Relaxed structures from a DFT study of an O vacancy in amorphous In-Ga-Zn oxide (In:Ga:Zn = 5:1:6)

They can include metastable forms and reference structures, such as a clean host or a free molecule. Learned potentials proposed many of the starting structures, and made any amorphous part.

A periodic cell (Ga6In30O89Zn36), relaxed in r2SCAN:
161
Lattice="12.6607 0 0 0 12.6607 0 0 0 12.6607" pbc="T T T"
O 7.644 0.32 0.108
O 9.95 4.401 0.105
Zn 0.414 7.029 0.14
Zn 2.389 2.237 0.222
O 5.659 7.053 0.313
O 11.229 7.809 0.268
O 2.332 11.823 0.31
O 6.814 3.705 0.57
O 2.823 4.179 0.566
In 3.797 6.044 0.578
Zn 5.508 2.341 0.664
In 2.633 9.76 0.683
O 6.944 9.521 0.824
In 6.215 11.479 0.84
In 11.744 0.314 1.019
O 11.666 2.482 1.147
In 6.822 5.657 1.368
O 8.601 6.918 1.535
O 3.262 7.838 1.504
O 4.493 10.416 1.642
Zn 5.183 8.56 1.65
Zn 9.789 10.675 1.716
Ga 10.18 3.434 1.758
O 11.634 9.935 1.805
Zn 8.244 0.768 1.92
O 2.298 1.77 2.096
O 0.54 6.733 2.074
Zn 2.339 12.442 2.213
O 10.036 12.567 2.236
O 4.801 5.174 2.268
Zn 7.765 8.499 2.318
O 8.756 2.526 2.374
Zn 11.615 8.001 2.405
O 5.339 2.469 2.576
O 2.029 10.101 2.652
O 6.565 12.553 2.675
In 3.412 3.581 2.785
O 0.298 12.58 2.758
O 10.789 4.67 2.961
Zn 0.014 5.12 2.964
Zn 7.186 3.275 3.184
Zn 9.432 6.043 3.216
O 6.031 7.739 3.189
O 8.624 10.014 3.17
O 7.583 5.176 3.296
In 2.106 7.821 3.27
In 0.545 1.974 3.425
In 0.186 10.507 3.477
O 1.43 3.895 3.581
Zn 4.04 10.446 3.603
Zn 4.869 6.283 3.871
O 3.492 12.338 3.883
O 10.439 7.567 3.959
Zn 7.397 11.335 4.025
In 5.146 0.997 4.052
O 2.941 6.007 4.094
O 11.244 2.103 4.226
O 0.315 8.445 4.161
In 10.45 0.187 4.372
O 3.633 8.743 4.591
O 11.075 10.823 4.594
O 8.458 0.115 4.841
O 5.795 10.541 4.753
O 3.888 2.7 4.855
O 6.908 2.592 5.017
Zn 10.669 3.833 5.026
Zn 5.851 8.616 4.961
In 9.521 9.247 5.003
O 12.469 5.192 5.101
Zn 7.678 6.085 5.083
Ga 1.709 5.286 5.233
O 1.002 1.165 5.321
O 7.77 8.023 5.345
O 9.349 5.195 5.516
O 1.253 10.703 5.527
Zn 2.338 12.34 5.473
O 5.746 5.591 5.619
In 11.97 7.149 5.599
Zn 5.399 3.646 5.654
Ga 7.608 1.216 6.025
O 5.866 0.417 6.11
Zn 2.341 2.303 6.171
O 1.436 7.047 6.273
In 2.435 9.039 6.27
In 12.087 10.738 6.536
Zn 5.438 11.187 6.542
O 11.159 8.83 6.589
O 8.634 10.392 6.628
Zn 12.203 1.372 6.694
O 2.034 4.167 6.669
O 10.986 12.516 6.682
O 10.991 2.993 6.955
O 5.526 8.199 7.035
O 3.057 0.674 7.073
Ga 5.368 6.398 7.238
Zn 7.486 8.919 7.217
O 3.629 10.633 7.158
Zn 9.51 5.424 7.403
Zn 4.85 1.298 7.548
O 5.306 3.241 7.616
O 8.422 1.158 7.69
In 12.634 4.098 7.734
O 11.377 6.035 7.666
O 0.756 2.15 8.022
O 8.674 7.502 7.999
In 9.267 11.867 7.963
Zn 3.406 4.098 8.135
O 3.824 5.989 8.146
Zn 1.901 6.685 8.152
O 6.196 10.527 8.268
O 2.545 8.48 8.384
O 0.503 11.08 8.376
O 8.557 4.074 8.486
In 10.644 8.158 8.552
In 2.592 11.923 8.583
Ga 6.741 3.851 8.695
O 6.331 5.699 8.732
In 9.937 2.453 8.8
In 4.516 9.287 8.774
O 1.175 5.213 9.145
O 10.384 10.206 9.148
O 4.798 0.548 9.336
O 12.572 7.952 9.434
O 10.689 0.257 9.557
Ga 11.772 11.428 9.582
Zn 1.505 1.977 9.728
O 11.43 3.79 9.723
O 3.167 3.208 9.805
In 7.826 6.877 9.78
In 11.981 5.952 9.934
In 6.244 11.858 9.872
Zn 4.678 6.409 9.969
O 8.266 11.707 9.965
O 5.693 8.06 10.09
In 1.375 9.265 10.089
O 3.171 10.452 10.072
O 10.106 6.737 10.214
O 6.505 3.021 10.297
O 1.996 0.231 10.371
Zn 4.732 2.224 10.462
Zn 9.121 10.028 10.777
O 9.507 2.225 10.984
In 2.021 4.533 11.114
O 12.611 10.704 11.055
O 3.323 6.133 11.208
O 8.307 8.406 11.193
In 9.298 0.186 11.447
O 0.983 2.643 11.534
O 7.817 5.707 11.502
Zn 3.63 12.292 11.503
In 8.101 3.651 11.629
O 5.33 11.35 11.626
In 11.642 3.395 11.813
O 0.138 5.365 11.812
Zn 0.796 12.341 11.841
Zn 6.47 8.506 11.872
O 1.346 8.649 12.135
O 4.178 1.545 12.23
In 9.55 6.75 12.299
O 9.946 10.946 12.327
Zn 11.702 9.685 12.493

A periodic cell (Ga6In30O89Zn36), relaxed in HSE06:
161
Lattice="12.6607 0 0 0 12.6607 0 0 0 12.6607" pbc="T T T"
O 7.678 0.25 0.111
O 9.948 4.389 0.074
Zn 0.412 7.054 0.134
O 11.22 7.816 0.249
Zn 2.385 2.266 0.251
O 5.665 7.019 0.334
O 2.347 11.808 0.312
O 6.805 3.744 0.55
O 2.803 4.198 0.608
In 3.801 6.034 0.601
Zn 5.49 2.395 0.699
In 2.643 9.753 0.692
O 6.921 9.497 0.82
In 6.218 11.453 0.838
In 11.758 0.326 1.028
O 11.635 2.476 1.098
In 6.814 5.651 1.415
O 8.6 6.901 1.524
O 3.264 7.825 1.518
O 4.494 10.399 1.644
Ga 10.168 3.433 1.726
Zn 5.182 8.543 1.661
Zn 9.802 10.695 1.728
O 11.634 9.935 1.806
Zn 8.248 0.758 1.905
O 2.301 1.768 2.121
O 0.535 6.736 2.065
Zn 2.332 12.433 2.214
O 10.053 12.578 2.243
O 8.743 2.527 2.336
O 4.787 5.161 2.294
Zn 7.769 8.491 2.307
Zn 11.62 8.006 2.396
O 5.348 2.477 2.611
O 2.017 10.105 2.641
O 6.548 12.549 2.66
In 3.401 3.58 2.814
O 0.302 12.584 2.771
O 10.795 4.653 2.928
Zn 0.024 5.111 2.945
Zn 7.223 3.267 3.236
Zn 9.453 6.031 3.221
O 6.029 7.725 3.201
O 8.621 10.012 3.165
O 7.596 5.175 3.308
In 2.098 7.817 3.266
In 0.568 1.949 3.474
In 0.183 10.507 3.471
O 1.422 3.872 3.595
Zn 4.037 10.439 3.603
Zn 4.838 6.286 3.887
O 3.488 12.33 3.897
In 5.122 0.988 4.043
O 10.439 7.581 3.95
Zn 7.391 11.342 4.011
O 2.907 6.007 4.101
O 0.316 8.451 4.139
O 11.262 2.084 4.243
In 10.446 0.186 4.375
O 3.61 8.736 4.586
O 11.077 10.83 4.589
O 8.457 0.125 4.827
O 5.796 10.541 4.753
O 3.891 2.695 4.865
Zn 10.697 3.84 5.02
Zn 5.877 8.623 4.957
In 9.524 9.254 4.993
O 6.955 2.632 5.068
O 12.459 5.227 5.058
Zn 7.673 6.081 5.091
Ga 1.685 5.289 5.247
O 7.791 8.026 5.34
O 1.008 1.148 5.354
O 9.366 5.204 5.493
O 1.239 10.688 5.528
Zn 2.346 12.32 5.502
O 5.734 5.6 5.625
In 11.977 7.169 5.568
Zn 5.407 3.639 5.667
Ga 7.611 1.212 6.025
O 5.857 0.437 6.088
Zn 2.343 2.298 6.185
O 1.42 7.057 6.265
In 2.431 9.039 6.262
In 12.082 10.735 6.527
Zn 5.42 11.201 6.534
O 11.171 8.827 6.577
O 8.651 10.394 6.627
Zn 12.199 1.363 6.726
O 2.004 4.163 6.677
O 10.987 12.502 6.684
O 10.994 2.997 6.983
O 5.539 8.208 7.027
O 3.054 0.672 7.108
O 3.603 10.646 7.132
Ga 5.36 6.414 7.238
Zn 7.51 8.912 7.205
Zn 9.542 5.399 7.38
Zn 4.852 1.298 7.56
O 5.292 3.255 7.625
O 8.438 1.14 7.679
O 11.394 6.016 7.677
In 12.63 4.072 7.791
O 8.699 7.511 7.999
In 9.275 11.862 7.965
O 0.743 2.143 8.057
Zn 3.392 4.12 8.146
O 3.822 6.004 8.148
Zn 1.878 6.695 8.144
O 6.16 10.549 8.266
O 8.54 4.073 8.446
O 2.554 8.485 8.36
O 0.487 11.091 8.361
In 10.671 8.148 8.536
In 2.565 11.903 8.584
Ga 6.729 3.88 8.689
O 6.339 5.726 8.714
In 9.9 2.468 8.802
In 4.511 9.292 8.754
O 10.384 10.178 9.142
O 1.173 5.214 9.157
O 4.848 0.584 9.354
O 12.606 7.942 9.406
O 10.682 0.216 9.573
Ga 11.767 11.393 9.584
O 11.406 3.794 9.745
Zn 1.531 1.973 9.751
O 3.162 3.224 9.814
In 7.85 6.88 9.755
In 11.986 5.961 9.934
O 8.248 11.687 9.945
In 6.23 11.846 9.878
Zn 4.675 6.422 9.971
O 3.169 10.442 10.035
O 5.669 8.075 10.082
In 1.398 9.243 10.093
O 10.138 6.776 10.213
O 6.491 3.083 10.298
O 2.007 0.22 10.373
Zn 4.74 2.251 10.468
Zn 9.107 10.02 10.759
O 9.424 2.2 10.93
O 12.623 10.665 11.043
In 2.026 4.542 11.122
O 3.358 6.092 11.235
O 8.296 8.395 11.179
In 9.284 0.169 11.412
O 7.856 5.71 11.448
O 0.994 2.67 11.544
Zn 3.637 12.347 11.527
In 8.093 3.664 11.619
O 5.322 11.389 11.636
In 11.667 3.428 11.816
O 0.146 5.38 11.801
Zn 0.804 12.3 11.839
Zn 6.468 8.455 11.871
O 1.426 8.622 12.114
O 4.178 1.594 12.245
In 9.541 6.76 12.286
O 9.941 10.938 12.306
Zn 11.646 9.706 12.486

A periodic cell (Ga6In30O89Zn36), relaxed in r2SCAN:
161
Lattice="12.6607 0 0 0 12.6607 0 0 0 12.6607" pbc="T T T"
O 7.683 0.264 0.094
O 10.083 3.845 0.123
Zn 0.387 7.032 0.1
Zn 2.526 2.247 0.257
O 5.685 7.014 0.305
O 2.177 11.909 0.268
O 11.229 7.949 0.514
O 6.916 3.663 0.608
O 2.866 4.2 0.585
In 3.81 6.069 0.581
Zn 5.6 2.31 0.706
In 2.56 9.815 0.663
In 6.191 11.478 0.784
O 6.862 9.498 0.852
In 11.7 0.087 1.34
In 6.84 5.618 1.359
O 8.607 6.905 1.547
O 3.256 7.881 1.458
O 11.892 2.259 1.584
Zn 5.138 8.594 1.646
O 4.413 10.49 1.584
O 11.744 10.543 1.584
Zn 9.686 10.616 1.62
Zn 8.141 0.817 1.901
Ga 10.297 3.225 1.859
O 0.627 6.666 2.014
O 2.437 1.774 2.125
Zn 2.397 12.457 2.2
O 4.812 5.211 2.294
Zn 7.704 8.451 2.346
O 9.861 12.51 2.28
Zn 11.649 7.802 2.485
O 8.828 2.444 2.566
O 5.446 2.494 2.612
O 2.022 10.05 2.649
O 6.492 12.526 2.628
In 3.461 3.619 2.793
O 10.843 4.639 2.899
Zn 0.103 5.078 2.924
O 0.45 12.569 2.872
O 8.606 9.975 3.134
Zn 9.428 5.97 3.205
O 5.98 7.787 3.205
In 0.555 1.998 3.346
Zn 7.263 3.289 3.292
O 7.575 5.205 3.318
In 2.108 7.793 3.251
In 0.181 10.474 3.451
O 1.481 3.862 3.613
Zn 3.999 10.427 3.587
Zn 4.857 6.303 3.913
O 3.458 12.319 3.916
In 5.107 0.966 3.987
O 10.386 7.521 3.966
O 0.222 8.396 4.028
Zn 7.348 11.298 3.969
O 2.919 6.005 4.162
In 10.274 0.132 4.369
O 11.242 2.037 4.414
O 11.039 10.796 4.51
O 3.589 8.733 4.585
O 5.748 10.543 4.733
O 8.293 0.14 4.792
O 3.992 2.739 4.802
Zn 10.794 3.921 4.91
O 12.469 5.237 4.996
Zn 5.858 8.623 4.998
In 9.486 9.226 4.999
Zn 7.709 6.078 5.143
O 7.043 2.769 5.166
O 1.026 1.251 5.328
Ga 1.674 5.306 5.337
O 7.759 8.012 5.401
O 9.4 5.157 5.455
O 1.228 10.678 5.485
Zn 2.284 12.346 5.498
In 11.892 7.123 5.644
Zn 5.448 3.699 5.689
O 5.75 5.652 5.653
Ga 7.539 1.249 6.027
Zn 2.476 2.358 5.955
O 5.774 0.496 6.059
Zn 11.987 1.525 6.248
O 1.358 7.067 6.289
In 2.433 9.031 6.28
O 11.131 8.883 6.54
O 8.572 10.476 6.518
In 12.048 10.779 6.462
Zn 5.398 11.252 6.503
O 10.931 12.556 6.539
O 2.067 4.093 6.7
O 5.465 8.262 7.036
O 2.97 0.768 7.11
O 11.12 3.074 7.114
O 3.589 10.693 7.116
Zn 9.754 5.035 7.318
Ga 5.351 6.459 7.275
Zn 7.417 9.067 7.273
Zn 4.797 1.351 7.553
O 5.285 3.288 7.639
O 8.365 1.118 7.664
O 11.212 6.217 7.663
In 9.244 11.852 7.914
In 0.302 3.365 8.2
Zn 3.424 4.16 8.178
O 3.787 6.053 8.165
Zn 1.703 6.739 8.216
O 8.571 7.886 8.233
O 6.15 10.612 8.238
O 0.486 11.131 8.279
O 8.566 4.015 8.441
O 2.544 8.501 8.362
In 10.649 8.142 8.519
In 2.538 11.909 8.534
Ga 6.742 3.897 8.695
O 6.358 5.747 8.728
In 9.871 2.33 8.791
In 4.497 9.343 8.778
O 1.126 5.149 9.145
O 10.408 10.197 9.099
O 10.661 0.246 9.327
O 4.868 0.647 9.344
O 12.659 7.856 9.357
Ga 11.757 11.449 9.486
Zn 1.772 2.036 9.743
O 11.404 3.639 9.819
In 7.862 6.842 9.817
O 3.278 3.336 9.918
In 11.895 5.804 9.881
O 8.294 11.676 9.941
In 6.29 11.943 9.854
Zn 4.551 6.497 9.974
O 5.607 8.106 10.113
In 1.345 9.252 10.074
O 3.113 10.467 10.069
O 2.107 0.278 10.311
O 6.523 3.152 10.333
O 10.172 6.846 10.301
Zn 4.821 2.276 10.522
Zn 9.09 9.979 10.658
O 9.314 2.071 10.817
O 12.621 10.778 10.959
In 1.958 4.593 11.184
O 3.216 6.244 11.248
O 8.243 8.418 11.254
In 9.413 0.106 11.456
Zn 3.629 12.27 11.499
O 1.1 2.605 11.603
In 8.191 3.6 11.65
O 8.01 5.676 11.563
O 5.327 11.33 11.561
Zn 0.763 12.473 11.642
In 11.667 2.877 11.809
O 0.096 5.412 11.794
Zn 6.385 8.53 11.865
O 11.621 0.639 11.995
O 1.193 8.749 12.161
O 4.279 1.506 12.263
In 9.534 7.024 12.325
O 9.899 10.812 12.276
Zn 11.788 9.746 12.456

A periodic cell (Ga6In30O89Zn36), relaxed in HSE06:
161
Lattice="12.6607 0 0 0 12.6607 0 0 0 12.6607" pbc="T T T"
O 7.72 0.186 0.116
O 10.098 3.768 0.112
Zn 0.388 7.057 0.094
Zn 2.522 2.271 0.275
O 5.675 6.959 0.314
O 2.191 11.906 0.267
O 11.213 7.959 0.505
O 6.907 3.697 0.584
O 2.844 4.213 0.616
In 3.792 6.058 0.616
Zn 5.582 2.36 0.736
In 2.563 9.819 0.674
O 6.829 9.462 0.836
In 6.195 11.444 0.782
In 11.702 0.091 1.356
In 6.817 5.604 1.412
O 8.59 6.885 1.532
O 3.248 7.877 1.469
O 11.903 2.233 1.615
O 4.411 10.473 1.586
Zn 9.697 10.627 1.616
O 11.749 10.559 1.575
Zn 5.129 8.574 1.653
Zn 8.14 0.79 1.913
Ga 10.31 3.199 1.854
O 0.62 6.677 2.008
O 2.45 1.767 2.138
Zn 2.393 12.452 2.205
O 4.788 5.193 2.325
Zn 7.696 8.44 2.333
O 9.875 12.507 2.297
O 8.822 2.439 2.538
Zn 11.646 7.802 2.473
O 5.465 2.492 2.641
O 2.009 10.056 2.642
O 6.471 12.51 2.617
In 3.449 3.605 2.82
O 10.853 4.63 2.871
Zn 0.126 5.073 2.906
O 0.453 12.564 2.876
O 8.601 9.964 3.122
Zn 9.437 5.959 3.195
In 2.092 7.804 3.249
O 5.973 7.77 3.212
Zn 7.299 3.275 3.343
O 7.587 5.198 3.331
In 0.561 1.983 3.36
In 0.177 10.478 3.445
O 1.473 3.842 3.607
Zn 4.001 10.421 3.592
Zn 4.82 6.304 3.936
O 3.462 12.313 3.924
In 5.092 0.959 3.982
O 10.382 7.522 3.956
O 0.212 8.408 4.009
Zn 7.343 11.298 3.963
O 2.877 6.021 4.161
In 10.267 0.121 4.381
O 11.237 2.02 4.423
O 11.037 10.795 4.5
O 3.561 8.731 4.583
O 5.752 10.532 4.737
O 8.287 0.156 4.769
O 3.995 2.733 4.809
Zn 10.807 3.922 4.861
O 12.472 5.253 4.979
Zn 5.889 8.619 4.998
In 9.484 9.225 4.987
O 7.073 2.794 5.216
Zn 7.711 6.06 5.16
O 1.029 1.256 5.337
O 9.419 5.146 5.441
Ga 1.663 5.33 5.359
O 7.783 8.002 5.406
O 1.216 10.672 5.483
Zn 2.28 12.346 5.504
In 11.88 7.128 5.618
Zn 5.449 3.698 5.707
O 5.733 5.664 5.658
O 5.769 0.509 6.043
Ga 7.539 1.242 6.027
Zn 2.471 2.37 5.973
Zn 11.979 1.514 6.253
O 1.332 7.087 6.284
In 2.426 9.036 6.274
In 12.043 10.772 6.446
O 11.137 8.881 6.52
O 8.579 10.482 6.5
Zn 5.382 11.262 6.492
O 10.93 12.536 6.532
O 2.08 4.115 6.701
O 5.484 8.275 7.032
O 2.973 0.769 7.129
O 3.566 10.705 7.097
O 11.134 3.053 7.152
Zn 9.815 4.96 7.292
Ga 5.383 6.473 7.297
Zn 7.43 9.071 7.267
Zn 4.803 1.357 7.564
O 8.375 1.085 7.651
O 5.288 3.301 7.655
O 11.212 6.221 7.661
In 9.244 11.836 7.912
In 0.296 3.354 8.238
Zn 3.418 4.192 8.197
O 3.834 6.068 8.204
Zn 1.607 6.779 8.219
O 6.123 10.638 8.237
O 8.602 7.967 8.278
O 2.551 8.499 8.341
O 0.474 11.159 8.252
O 8.595 3.968 8.417
In 10.681 8.146 8.5
In 2.513 11.905 8.526
O 6.489 5.767 8.635
Ga 6.769 3.915 8.679
In 4.487 9.363 8.748
In 9.86 2.298 8.802
O 1.106 5.154 9.148
O 10.418 10.195 9.079
O 10.654 0.233 9.326
O 0.032 7.863 9.333
O 4.926 0.694 9.361
Ga 11.755 11.444 9.468
Zn 1.802 2.045 9.761
O 11.389 3.633 9.838
In 7.941 6.808 9.783
O 3.274 3.375 9.945
In 11.882 5.794 9.891
O 8.282 11.657 9.931
In 6.284 11.941 9.858
Zn 4.413 6.596 10.007
O 3.101 10.468 10.026
O 5.526 8.132 10.118
In 1.361 9.254 10.078
O 2.12 0.279 10.305
O 6.539 3.21 10.329
O 10.217 6.902 10.303
Zn 4.843 2.328 10.521
Zn 9.075 9.951 10.627
O 9.283 2.031 10.815
O 12.627 10.771 10.931
In 1.929 4.6 11.202
O 8.223 8.39 11.235
O 3.143 6.264 11.314
In 9.402 0.073 11.448
O 8.104 5.654 11.504
Zn 3.642 12.341 11.518
O 1.09 2.617 11.616
O 5.319 11.382 11.571
Zn 0.778 12.446 11.633
In 8.202 3.592 11.651
In 11.659 2.825 11.787
O 0.09 5.444 11.785
Zn 6.375 8.458 11.854
O 11.63 0.615 12.012
O 1.212 8.774 12.157
O 4.281 1.564 12.265
In 9.524 7.042 12.32
O 9.9 10.784 12.251
Zn 11.774 9.761 12.445
